Relaxed structures from a DFT study of an O vacancy in amorphous Ga-Zn oxide (Ga:Zn = 5:1)

They can include metastable forms and reference structures, such as a clean host or a free molecule. Learned potentials proposed many of the starting structures, and made any amorphous part.

A periodic cell (Ga60O101Zn12, charge +2), relaxed in r2SCAN:
173
Lattice="12.8936 0 0 0 12.8936 0 0 0 12.8936" pbc="T T T"
O 0.917 0.288 0.073
O 9.193 1.058 0.137
Ga 7.394 1.295 0.207
O 0.463 4.175 0.238
O 11.738 2.134 0.329
O 0.606 6.957 0.386
O 3.701 11.967 0.353
O 3.306 5.495 0.465
Zn 7.271 7.453 0.458
Ga 12.114 9.668 0.504
Ga 5.131 5.176 0.64
O 11.521 11.383 0.626
O 3.24 8.847 0.67
O 2.253 2.454 0.771
Zn 9.865 12.255 0.776
Ga 2.09 4.248 1.131
O 11.02 8.306 1.138
O 8.087 9.145 1.091
O 8.384 4.096 1.284
O 11.133 5.781 1.292
Ga 5.26 12.237 1.426
O 5.859 6.712 1.458
O 0.713 10.299 1.48
Ga 0.078 12.2 1.543
Zn 2.665 0.75 1.612
O 5.384 3.822 1.774
Ga 12.836 6.362 2.006
O 7.175 1.498 2.064
Ga 2.193 9.442 2.142
Ga 11.704 2.212 2.157
Ga 9.81 4.797 2.177
O 6.213 10.91 2.175
Ga 7.03 3.371 2.306
O 11.522 0.365 2.379
O 8.829 11.907 2.37
O 4.358 0.456 2.561
O 1.353 5.195 2.594
Ga 8.097 10.202 2.661
Ga 10.423 7.665 2.934
O 1.33 12.88 2.88
O 10.71 3.462 3.016
O 1.769 7.894 3.025
Ga 5.736 6.74 3.243
O 3.272 10.411 3.226
Ga 7.939 0.327 3.291
O 0.263 2.631 3.268
Zn 5.072 9.946 3.321
O 9.378 6.147 3.367
O 12.161 7.243 3.548
O 9.489 9.062 3.502
Ga 2.478 6.258 3.586
O 4.194 5.877 3.88
O 7.549 3.636 4.037
O 5.864 8.415 3.956
Ga 10.87 12.8 4.035
O 9.404 1.049 4.209
Ga 0.83 1.174 4.238
Ga 4.825 0.423 4.306
Zn 12.058 3.733 4.497
O 7.761 10.447 4.489
O 6.615 12.866 4.539
Ga 0.61 8.057 4.662
O 0.695 9.956 4.74
O 6.542 6.101 4.752
O 10.702 11.191 4.773
O 4.774 2.202 4.87
Zn 8.367 5.431 4.904
Zn 2.547 10.775 4.963
O 12.192 0.661 5.161
O 1.702 6.591 5.202
Ga 6.42 2.94 5.284
Ga 9.251 9.553 5.346
O 3.807 12.291 5.446
Ga 9.465 2.228 5.643
O 1.877 1.875 5.689
Ga 4.86 5.568 5.686
Ga 6.508 8.118 5.697
Ga 12.068 10.417 5.693
O 10.446 3.741 5.774
Ga 7.129 11.45 5.922
O 0.004 4.421 6.088
O 8.304 7.956 6.107
O 10.912 9.017 6.141
Ga 3.565 2.75 6.207
O 3.2 4.555 6.178
O 7.761 2.353 6.324
O 6.03 9.898 6.36
O 5.672 4.091 6.539
Ga 1.543 5.342 6.555
O 0.409 8.142 6.634
O 3.08 9.766 6.598
O 5.155 7.126 6.684
O 8.724 10.783 6.809
Zn 11.358 0.12 6.943
O 8.254 5.26 6.873
O 9.779 1.095 7.102
Ga 11.368 4.63 7.134
O 10.767 6.391 7.228
Ga 3.772 12.739 7.241
O 6.8 12.803 7.224
O 12.305 11.358 7.264
Ga 1.217 1.525 7.401
Ga 11.674 7.972 7.467
Ga 1.913 8.697 7.501
Ga 4.662 9.892 7.543
O 4.041 1.625 7.604
Ga 8.944 6.789 7.648
O 1.95 12.7 7.658
Ga 8.088 1.232 7.84
Ga 7.009 4.369 7.872
O 12.424 1.338 8.076
O 2.835 7.277 8.114
O 1.055 5.446 8.308
O 4.644 11.56 8.348
Ga 8.674 10.052 8.443
Ga 0.789 11.515 8.439
Ga 4.705 6.949 8.513
O 1.844 2.782 8.599
O 7.349 2.785 8.819
O 8.862 8.278 8.803
O 11.601 4.13 8.948
O 6.115 5.616 8.945
O 1.46 9.875 8.897
Ga 6.408 12.23 8.934
O 5.06 8.732 8.983
O 12.002 8.412 9.178
Ga 0.584 3.891 9.422
O 7.137 10.592 9.405
O 8.145 0.231 9.463
Zn 3.413 1.985 9.534
O 9.015 5.781 9.459
Ga 2.093 6.355 9.634
O 10.056 10.767 9.561
Ga 12.28 1.044 9.871
O 5.621 0.533 10.108
O 3.9 6.129 10.068
O 0.339 12.341 10.058
O 4.79 3.164 10.247
Ga 10.428 4.912 10.198
Ga 6.393 2.216 10.295
Ga 10.949 9.3 10.319
Ga 5.193 4.926 10.447
Ga 5.972 9.524 10.363
Ga 9.405 12.278 10.479
Zn 8.427 7.263 10.555
Ga 1.023 9.273 10.608
O 10.669 0.772 10.703
O 1.25 5.042 10.739
O 0.216 2.407 10.79
O 3.081 0.494 10.873
O 1.86 7.708 10.923
O 4.905 10.678 11.326
O 9.769 3.699 11.411
O 11.376 6.099 11.372
Ga 1.611 12.42 11.432
O 7.096 8.577 11.461
O 1.992 10.616 11.519
Ga 4.678 12.637 11.522
O 9.802 8.559 11.562
O 12.353 9.521 11.551
O 7.161 2.626 11.888
Ga 10.307 2.091 12.032
O 6.124 5.276 11.978
O 8.843 11.436 12.032
Ga 0.122 5.62 12.056
Zn 8.041 4.447 12.255
Ga 8.466 9.694 12.287
O 8.681 6.398 12.511
Ga 3.506 10.27 12.483
Ga 0.63 2.305 12.629
Zn 2.519 7.204 12.734
O 6.03 0.103 12.814
Ga 10.429 6.999 12.761

A periodic cell (Ga60O101Zn12, charge +2), relaxed in HSE06:
173
Lattice="12.8936 0 0 0 12.8936 0 0 0 12.8936" pbc="T T T"
O 0.916 0.296 0.064
O 9.195 1.057 0.127
Ga 7.401 1.304 0.204
O 0.468 4.179 0.229
O 11.739 2.147 0.335
O 0.609 6.952 0.385
O 3.721 11.974 0.351
O 3.312 5.495 0.463
Zn 7.27 7.465 0.464
Ga 12.118 9.68 0.502
Ga 5.134 5.178 0.64
O 11.527 11.389 0.635
O 3.235 8.864 0.674
O 2.245 2.466 0.776
Zn 9.861 12.25 0.77
Ga 2.089 4.26 1.121
O 11.029 8.312 1.128
O 8.095 9.156 1.089
O 8.387 4.111 1.292
O 11.129 5.797 1.3
Ga 5.271 12.247 1.423
O 5.862 6.709 1.466
O 0.715 10.305 1.479
Ga 0.086 12.212 1.535
Zn 2.68 0.78 1.635
O 5.395 3.826 1.767
Ga 12.834 6.364 2
O 7.192 1.508 2.06
Ga 2.188 9.447 2.15
Ga 11.705 2.217 2.161
Ga 9.811 4.807 2.184
O 6.217 10.914 2.158
Ga 7.035 3.377 2.307
O 11.534 0.373 2.382
O 8.831 11.912 2.376
O 4.373 0.453 2.57
O 1.352 5.205 2.581
Ga 8.112 10.208 2.66
O 1.33 0.009 2.872
Ga 10.433 7.671 2.925
O 10.713 3.472 3.007
O 1.774 7.901 3.037
Ga 5.699 6.74 3.245
O 3.271 10.399 3.236
Ga 7.945 0.336 3.291
O 0.253 2.634 3.28
Zn 5.082 9.955 3.302
O 9.388 6.158 3.368
O 12.168 7.252 3.535
O 9.503 9.066 3.497
Ga 2.463 6.26 3.591
O 4.173 5.864 3.881
O 7.536 3.648 4.035
O 5.788 8.4 3.98
Ga 10.873 12.804 4.029
O 9.409 1.054 4.203
Ga 0.824 1.178 4.238
Ga 4.839 0.414 4.314
Zn 12.047 3.729 4.506
O 7.739 10.402 4.482
O 6.624 12.838 4.528
O 6.515 6.102 4.744
Ga 0.606 8.057 4.666
O 0.686 9.948 4.759
O 10.703 11.203 4.769
O 4.785 2.19 4.877
Zn 8.345 5.47 4.902
Zn 2.556 10.754 4.975
O 12.192 0.66 5.153
O 1.688 6.583 5.203
Ga 6.42 2.951 5.285
Ga 9.233 9.513 5.343
O 3.814 12.291 5.449
Ga 9.46 2.221 5.646
O 1.871 1.867 5.694
Ga 4.848 5.563 5.684
Ga 6.484 8.113 5.697
Ga 12.052 10.42 5.691
O 10.456 3.716 5.792
Ga 7.132 11.423 5.917
O 12.889 4.432 6.093
O 8.285 7.926 6.084
O 10.908 9.011 6.128
Ga 3.559 2.737 6.191
O 3.195 4.54 6.167
O 7.754 2.331 6.308
O 6.022 9.887 6.37
O 5.668 4.092 6.534
Ga 1.542 5.329 6.548
O 0.405 8.13 6.638
O 3.071 9.772 6.628
O 5.146 7.11 6.691
O 8.714 10.742 6.799
Zn 11.369 0.133 6.934
O 8.241 5.253 6.876
O 9.775 1.088 7.097
Ga 11.365 4.63 7.136
O 10.754 6.385 7.218
Ga 3.763 12.731 7.24
O 6.818 12.781 7.218
O 12.302 11.358 7.261
Ga 1.228 1.517 7.413
Ga 11.663 7.964 7.452
Ga 1.896 8.701 7.515
O 4.017 1.618 7.595
Ga 4.66 9.891 7.555
Ga 8.936 6.771 7.656
O 1.946 12.688 7.66
Ga 8.088 1.223 7.83
Ga 6.995 4.366 7.871
O 12.436 1.327 8.085
O 2.835 7.304 8.139
O 1.093 5.434 8.306
O 4.651 11.564 8.341
Ga 8.664 10.039 8.444
Ga 0.774 11.518 8.442
Ga 4.704 6.954 8.519
O 1.837 2.769 8.615
O 7.344 2.777 8.803
O 8.798 8.262 8.787
O 11.614 4.146 8.948
O 6.111 5.61 8.946
O 1.418 9.872 8.905
Ga 6.413 12.23 8.928
O 5.067 8.733 8.99
O 11.954 8.39 9.163
Ga 0.592 3.898 9.421
O 7.135 10.595 9.403
O 8.154 0.228 9.454
Zn 3.421 1.994 9.536
O 9.032 5.781 9.463
Ga 2.1 6.361 9.638
O 10.045 10.755 9.557
Ga 12.288 1.046 9.878
O 5.64 0.528 10.111
O 3.903 6.121 10.059
O 0.356 12.353 10.061
O 4.807 3.164 10.243
Ga 10.435 4.909 10.203
Ga 6.404 2.213 10.288
Ga 10.961 9.308 10.32
Ga 5.196 4.925 10.447
Ga 5.977 9.531 10.366
Ga 9.408 12.276 10.47
Zn 8.437 7.269 10.555
Ga 1.05 9.288 10.631
O 10.676 0.767 10.703
O 1.238 5.059 10.733
O 0.214 2.411 10.795
O 3.1 0.497 10.879
O 1.868 7.714 10.928
O 4.911 10.68 11.33
O 9.779 3.69 11.406
O 11.372 6.091 11.385
Ga 1.628 12.434 11.432
O 7.098 8.593 11.466
O 12.365 9.528 11.547
O 2.012 10.632 11.522
Ga 4.694 12.638 11.523
O 9.809 8.566 11.555
O 7.171 2.624 11.878
Ga 10.316 2.086 12.031
O 6.118 5.269 11.979
O 8.86 11.428 12.021
Ga 0.12 5.624 12.056
Zn 8.049 4.448 12.261
Ga 8.473 9.692 12.283
O 8.682 6.413 12.511
Ga 3.518 10.283 12.493
Ga 0.628 2.308 12.631
Zn 2.523 7.213 12.743
O 6.038 0.115 12.816
Ga 10.429 7.004 12.759

A periodic cell (Ga60O101Zn12, charge +2), relaxed in r2SCAN:
173
Lattice="12.8936 0 0 0 12.8936 0 0 0 12.8936" pbc="T T T"
O 5.956 0.098 0.033
Ga 10.451 6.973 0.137
O 11.951 2.578 0.171
O 2.004 3.104 0.241
O 3.78 11.569 0.169
Ga 7.475 1.137 0.267
O 9.367 1.091 0.285
O 1.13 0.085 0.419
O 0.963 5.952 0.414
Ga 12.16 9.667 0.445
O 12.217 7.841 0.476
O 3.111 8.713 0.493
Ga 5.477 5.088 0.651
O 3.728 5.644 0.688
Zn 7.768 7.552 0.895
Zn 9.953 12.259 0.914
O 7.775 9.531 1.033
Ga 2.197 4.744 1.051
O 10.747 10.512 1.224
Zn 2.381 1.486 1.288
O 8.67 3.961 1.411
O 11.242 5.686 1.392
O 6.2 6.654 1.415
Ga 4.875 12.327 1.414
O 0.695 10.296 1.517
O 9.674 7.89 1.687
Ga 12.222 2.1 1.931
O 5.679 3.793 1.851
Ga 12.882 6.591 1.929
Ga 2.256 9.248 1.985
Ga 0.563 12.094 1.961
O 7.287 1.368 2.115
O 11.75 0.226 2.206
Ga 9.226 9.869 2.175
O 3.824 0.725 2.276
Ga 10.126 4.58 2.329
Ga 7.283 3.241 2.392
O 8.931 11.743 2.608
O 1.021 2.035 2.652
O 1.384 5.014 2.707
O 1.515 7.715 2.82
O 11.259 3.261 2.969
O 5.605 11.858 3.03
Ga 5.719 6.757 3.11
O 3.316 10.028 3.231
Ga 8.026 0.226 3.359
Ga 10.204 7.37 3.376
Ga 2.416 6.218 3.573
O 12.036 7.247 3.635
O 9.549 5.699 3.74
O 1.241 12.314 3.672
O 4.183 5.949 3.779
Zn 5.171 10.103 3.826
O 6.077 8.404 3.878
O 9.427 9.046 3.896
Ga 11.091 0.207 3.977
Ga 4.58 0.316 3.953
O 9.506 1.127 4.205
O 7.631 3.292 4.188
Ga 1.103 1.154 4.277
O 6.614 5.924 4.556
Zn 11.971 3.365 4.748
Zn 2.361 10.85 4.695
O 4.759 1.988 4.795
Ga 0.474 7.943 4.754
O 0.625 9.784 4.78
O 6.935 0.316 4.855
O 12.249 1.37 4.926
Zn 8.35 4.958 5.082
O 11 11.727 5.136
O 1.707 6.598 5.225
Ga 6.483 2.378 5.318
O 3.672 12.311 5.286
Ga 4.85 5.357 5.468
Ga 6.644 7.626 5.464
O 1.946 1.939 5.727
Ga 9.244 9.39 5.676
Ga 9.403 2.114 5.782
O 5.944 10.388 5.771
Ga 12.157 10.469 5.758
O 10.284 3.732 5.867
O 3.166 4.522 6.07
Ga 7.051 11.837 6.125
Ga 3.684 2.739 6.199
O 12.835 4.39 6.16
O 8.215 7.956 6.277
O 10.957 9.123 6.272
O 5.596 3.871 6.368
O 5.134 6.981 6.376
O 3.123 9.651 6.38
Ga 1.522 5.279 6.538
O 7.782 2.503 6.607
O 8.579 10.816 6.662
O 0.405 7.998 6.794
O 8.007 5.385 7
Zn 11.197 12.794 6.986
Ga 11.262 4.718 7.117
Ga 3.731 12.785 7.067
O 9.674 0.971 7.232
Ga 4.762 9.988 7.151
O 10.725 6.488 7.26
Ga 1.175 1.532 7.39
Ga 1.999 8.687 7.43
O 12.389 11.299 7.386
O 6.775 0.088 7.515
O 4.071 1.613 7.604
O 1.952 12.729 7.603
Ga 11.652 8.067 7.654
Ga 6.79 4.281 7.821
Ga 8.924 6.794 7.831
O 12.364 1.202 7.992
Ga 8.058 1.361 8.138
O 4.61 11.562 8.102
Ga 4.826 7.062 8.182
O 2.987 7.309 8.228
O 1.15 5.42 8.372
O 5.432 8.77 8.428
Ga 8.623 10.166 8.457
Ga 0.925 11.519 8.495
O 1.824 2.79 8.555
O 9.24 8.465 8.698
O 5.663 5.55 8.842
O 1.583 9.845 8.832
O 11.505 4.244 8.899
O 7.25 2.937 9.009
Ga 6.165 12.207 9.102
Ga 0.461 3.859 9.306
O 12.027 8.661 9.323
O 7.079 10.632 9.282
O 8.98 5.922 9.546
O 9.971 10.951 9.542
Zn 3.401 1.896 9.574
Ga 2.147 6.379 9.603
O 8.035 0.448 9.764
Ga 12.261 0.884 9.805
O 5.457 0.654 10.132
O 0.463 12.329 10.12
Ga 5.774 9.381 10.226
O 4.697 3.14 10.345
Ga 10.421 5.008 10.258
Ga 10.791 9.463 10.396
Ga 6.338 2.26 10.477
O 0.095 2.365 10.528
Ga 4.988 4.918 10.5
Ga 0.792 9.333 10.476
Ga 9.338 12.396 10.566
O 3.436 5.823 10.728
O 10.725 0.748 10.796
Zn 8.456 7.296 10.791
O 1.237 7.536 10.768
O 4.973 10.948 10.849
O 0.69 4.741 10.977
O 3.002 0.544 11.073
O 4.36 8.47 11.097
O 7.195 8.714 11.202
O 9.784 3.694 11.369
O 11.251 6.271 11.372
O 1.977 10.479 11.421
O 12.243 10.009 11.509
Ga 1.663 12.292 11.648
Ga 4.637 12.62 11.566
O 9.778 8.709 11.728
Ga 0.134 6.408 11.765
O 6.202 5.15 11.858
O 7.23 2.546 12.038
Ga 3.657 9.936 12.044
Ga 10.386 2.134 12.059
Ga 0.529 3.208 12.073
O 8.802 11.587 12.114
Ga 8.292 9.841 12.189
Zn 3.568 7.135 12.296
Zn 8.14 4.402 12.352
O 8.719 6.34 12.547

A periodic cell (Ga60O101Zn12, charge +2), relaxed in HSE06:
173
Lattice="12.8936 0 0 0 12.8936 0 0 0 12.8936" pbc="T T T"
O 5.961 0.193 0.018
Ga 10.429 6.999 0.108
O 3.94 11.531 0.106
O 9.368 1.101 0.234
O 11.961 2.575 0.168
O 2.038 3.08 0.219
Ga 7.49 1.2 0.261
O 1.166 0.028 0.427
O 3.72 5.608 0.514
O 12.226 7.862 0.463
Ga 12.152 9.695 0.464
Ga 5.477 5.111 0.627
O 0.844 5.794 0.55
O 2.944 8.625 0.573
Zn 7.749 7.549 0.92
Zn 9.931 12.267 0.913
O 7.763 9.529 0.992
Ga 2.253 4.7 1.09
O 10.725 10.509 1.231
Zn 2.396 1.478 1.274
O 8.655 3.959 1.422
O 11.171 5.753 1.427
O 6.161 6.673 1.434
Ga 4.945 12.362 1.393
O 0.666 10.284 1.572
O 9.654 7.911 1.662
O 5.675 3.804 1.808
Ga 12.214 2.097 1.927
Ga 12.778 6.708 1.918
Ga 0.566 12.1 1.986
O 7.31 1.376 2.116
Ga 2.152 9.167 2.102
O 11.736 0.223 2.203
Ga 9.193 9.882 2.161
O 3.837 0.697 2.252
Ga 10.108 4.58 2.335
Ga 7.258 3.248 2.395
O 1.008 1.948 2.618
O 8.902 11.752 2.593
O 1.734 4.706 2.818
O 1.439 7.574 2.797
O 11.277 3.288 2.95
O 5.585 11.835 3.02
Ga 5.699 6.797 3.135
O 3.279 9.941 3.275
Ga 8.027 0.233 3.382
Ga 10.145 7.363 3.352
Ga 2.377 6.143 3.629
O 9.513 5.694 3.734
O 11.971 7.267 3.652
O 1.232 12.294 3.698
O 4.169 6.066 3.849
Ga 4.572 0.297 3.941
O 6.096 8.433 3.885
O 9.351 9.025 3.86
Zn 5.142 10.103 3.857
Ga 11.092 0.23 3.975
O 9.501 1.126 4.239
O 7.589 3.296 4.184
Ga 1.101 1.144 4.273
O 6.599 5.961 4.572
Zn 2.357 10.816 4.736
O 4.758 1.975 4.77
Zn 11.964 3.362 4.752
O 0.614 9.727 4.778
O 6.925 0.281 4.863
O 12.252 1.388 4.898
Ga 0.346 7.897 4.88
Zn 8.305 4.957 5.067
O 11.047 11.762 5.137
O 1.613 6.569 5.246
Ga 6.475 2.354 5.316
O 3.673 12.304 5.276
Ga 4.856 5.384 5.486
Ga 6.613 7.665 5.487
Ga 9.24 9.372 5.636
O 1.931 1.944 5.715
Ga 12.165 10.47 5.738
Ga 9.409 2.095 5.834
O 5.923 10.352 5.82
O 10.304 3.696 5.892
Ga 3.67 2.739 6.145
O 3.172 4.529 6.077
O 12.847 4.359 6.18
O 10.973 9.096 6.161
Ga 7.039 11.801 6.166
O 5.601 3.875 6.346
O 8.191 7.968 6.293
O 5.139 6.994 6.417
O 3.089 9.664 6.412
O 7.767 2.476 6.604
Ga 1.522 5.253 6.563
O 8.642 10.84 6.573
O 0.327 8.021 6.851
O 8.037 5.357 6.995
Zn 11.185 12.775 6.988
Ga 11.28 4.707 7.121
Ga 3.731 12.78 7.061
O 10.751 6.469 7.225
Ga 4.729 9.995 7.209
O 9.659 0.959 7.286
Ga 1.194 1.522 7.391
Ga 1.947 8.698 7.435
O 12.369 11.254 7.397
O 6.731 0.074 7.523
O 4.026 1.626 7.557
O 1.934 12.707 7.564
Ga 11.518 8.138 7.703
Ga 6.794 4.269 7.796
Ga 8.963 6.775 7.776
O 12.374 1.178 7.976
Ga 8.005 1.324 8.146
O 4.574 11.577 8.114
Ga 4.747 7.035 8.211
O 2.899 7.272 8.165
O 1.159 5.373 8.393
Ga 8.724 10.154 8.368
O 9.517 8.493 8.491
O 5.236 8.755 8.534
Ga 0.915 11.516 8.485
O 1.802 2.739 8.608
O 5.7 5.554 8.809
O 11.519 4.261 8.911
O 1.584 9.852 8.861
O 7.08 10.504 8.928
O 7.249 2.933 9.001
Ga 6.201 12.166 9.169
Ga 0.467 3.846 9.33
O 12.072 8.671 9.368
O 9.025 5.986 9.528
Zn 3.476 1.888 9.557
Ga 2.104 6.384 9.602
O 9.982 10.932 9.555
O 7.982 0.341 9.752
Ga 12.262 0.904 9.787
O 5.405 0.782 10.056
O 0.47 12.354 10.109
Ga 5.804 9.459 10.21
Ga 10.436 5.024 10.255
O 4.665 3.232 10.372
Ga 10.83 9.48 10.424
Ga 6.295 2.332 10.476
Ga 5.034 4.983 10.482
Ga 0.788 9.316 10.488
O 0.016 2.402 10.556
O 3.6 6.086 10.566
Ga 9.346 12.387 10.558
O 10.707 0.763 10.749
O 5.452 11.204 10.682
Zn 8.417 7.25 10.819
O 1.248 7.517 10.835
O 0.792 4.749 10.993
O 3.026 0.509 11.081
O 7.277 8.764 11.075
O 4.477 8.711 11.323
O 9.796 3.707 11.357
O 11.289 6.231 11.411
O 1.978 10.486 11.44
O 12.264 10.038 11.54
Ga 4.698 12.654 11.514
Ga 1.658 12.302 11.624
O 9.808 8.678 11.72
O 6.233 5.21 11.847
Ga 0.168 6.363 11.841
Ga 10.413 2.143 12.027
O 7.231 2.588 12.015
Ga 0.554 3.213 12.091
O 8.862 11.557 12.102
Ga 8.323 9.827 12.168
Zn 3.628 7.185 12.265
Ga 3.516 9.906 12.284
Zn 8.159 4.397 12.36
O 8.703 6.345 12.554

A periodic cell (Ga60O101Zn12, charge +2), relaxed in r2SCAN:
173
Lattice="12.8936 0 0 0 12.8936 0 0 0 12.8936" pbc="T T T"
O 5.802 0.342 0.032
O 0.808 0.176 0.059
O 3.559 11.848 0.128
O 9.279 1.137 0.183
Ga 7.411 1.253 0.237
O 11.953 2.488 0.187
O 2.115 2.927 0.222
Zn 7.238 7.556 0.295
Ga 12.428 9.86 0.257
O 12.098 8.065 0.448
O 0.555 5.745 0.501
Ga 2.089 4.708 0.599
Ga 5.277 5.128 0.553
O 3.408 8.793 0.577
Zn 10.013 12.339 0.821
O 11.542 11.223 1.034
O 8.078 9.247 1.124
O 0.99 10.333 1.338
O 8.463 4.12 1.357
O 5.978 6.668 1.373
Ga 4.625 12.643 1.386
O 10.686 6.352 1.57
O 5.422 3.778 1.706
Ga 12.785 6.966 1.784
Ga 0.241 12.106 1.755
Ga 12.141 2.292 1.997
Ga 2.351 9.228 1.967
O 7.222 1.499 2.081
Zn 2.842 2.56 2.136
O 11.631 0.513 2.265
Ga 7.062 3.348 2.321
Ga 9.893 4.743 2.28
O 8.751 11.902 2.264
O 2.379 4.537 2.416
O 3.868 1.007 2.507
O 1.596 7.52 2.487
O 0.938 2.234 2.739
Ga 8.433 10.123 2.723
O 5.422 11.819 2.82
O 11.245 3.631 2.852
Ga 5.788 6.91 3.137
Ga 7.947 0.298 3.305
Ga 10.301 7.299 3.304
Ga 2.507 6.07 3.356
O 3.245 9.819 3.4
O 12.13 7.258 3.548
O 1.079 12.326 3.486
O 9.633 8.934 3.585
O 6.225 8.588 3.736
Zn 5.102 10.121 3.667
O 9.473 5.765 3.773
O 4.222 6.241 3.865
Ga 4.821 0.338 4.049
Ga 11.035 0.283 3.993
O 7.473 3.519 4.084
Ga 1.005 1.128 4.207
O 9.41 1.158 4.181
O 8.017 10.634 4.46
O 6.579 6.186 4.649
Zn 2.319 10.958 4.628
O 6.718 0.237 4.694
Zn 11.906 3.44 4.679
Ga 0.53 7.918 4.72
O 0.623 9.761 4.659
O 4.731 2.114 4.803
O 12.175 1.449 4.919
O 1.629 6.446 4.94
Zn 8.2 5.151 5.048
O 10.955 11.721 5.039
Ga 6.392 2.665 5.296
O 3.756 12.295 5.258
Ga 4.878 5.579 5.55
Ga 9.187 9.497 5.482
Ga 6.504 8.08 5.574
Ga 12.119 10.444 5.604
O 1.891 1.917 5.659
Ga 9.417 2.138 5.771
O 10.319 3.708 5.88
Ga 7.173 11.575 5.908
O 3.19 4.561 6.026
O 5.948 10.038 5.974
Ga 3.587 2.755 6.146
O 12.825 4.408 6.062
O 10.935 9.07 6.079
O 8.248 8.008 6.185
O 5.653 4.06 6.398
Ga 1.516 5.286 6.425
O 3.047 9.782 6.417
O 7.742 2.421 6.469
O 5.13 7.144 6.541
O 0.428 7.924 6.649
O 8.718 10.795 6.838
O 8.164 5.304 6.957
Zn 11.101 12.675 7.004
Ga 3.753 12.758 7.049
Ga 11.317 4.679 7.127
O 9.688 0.978 7.194
O 10.733 6.449 7.197
Ga 1.132 1.49 7.318
Ga 4.664 9.938 7.296
O 12.355 11.227 7.274
O 6.821 12.793 7.326
Ga 1.962 8.695 7.356
O 4.057 1.621 7.531
Ga 11.661 8.026 7.465
O 1.933 12.687 7.478
Ga 8.922 6.796 7.716
Ga 6.894 4.326 7.822
O 12.344 1.132 7.962
Ga 8.011 1.25 7.981
O 2.853 7.295 8.086
O 1.111 5.352 8.226
O 4.596 11.57 8.177
Ga 4.726 7.037 8.415
Ga 0.877 11.514 8.394
O 1.794 2.711 8.524
Ga 8.597 10.101 8.497
O 5.327 8.777 8.611
O 5.996 5.625 8.849
O 8.976 8.343 8.831
O 1.51 9.831 8.765
O 7.301 2.853 8.892
O 11.594 4.179 8.928
Ga 6.259 12.204 9.004
O 11.97 8.466 9.179
Ga 0.565 3.817 9.387
O 7.097 10.607 9.411
Zn 3.431 1.943 9.465
O 9.025 5.839 9.47
Ga 2.103 6.259 9.508
O 10.002 10.879 9.546
O 8.046 0.327 9.63
Ga 12.304 0.911 9.781
O 5.495 0.665 10.02
O 0.491 12.319 10.029
O 3.856 6.186 10.075
Ga 10.427 4.939 10.192
O 4.737 3.209 10.26
Ga 10.93 9.441 10.283
Ga 5.829 9.468 10.32
Ga 6.356 2.271 10.367
Ga 5.163 4.962 10.405
Ga 1.014 9.29 10.448
Ga 9.371 12.371 10.518
Zn 8.447 7.341 10.555
O 10.73 0.769 10.737
O 0.179 2.335 10.656
O 1.212 4.948 10.741
O 2.991 0.596 10.912
O 1.397 7.521 10.865
O 4.395 8.631 11.132
O 5.128 11.022 11.13
O 11.341 6.183 11.332
O 12.405 9.958 11.309
O 9.801 3.732 11.416
O 7.213 8.699 11.433
O 2.11 10.467 11.38
Ga 1.742 12.26 11.534
Ga 4.634 12.762 11.502
Ga 0.234 6.237 11.632
O 9.928 8.75 11.709
O 7.202 2.621 11.938
O 6.237 5.275 11.867
Ga 10.404 2.139 12.035
Zn 3.572 7.3 12.108
O 8.911 11.553 12.105
Ga 3.773 10.094 12.172
Zn 8.107 4.462 12.265
Ga 8.462 9.829 12.299
Ga 0.751 1.993 12.388
O 8.698 6.477 12.414
Ga 10.428 7.13 12.704
O 3.571 5.582 12.881
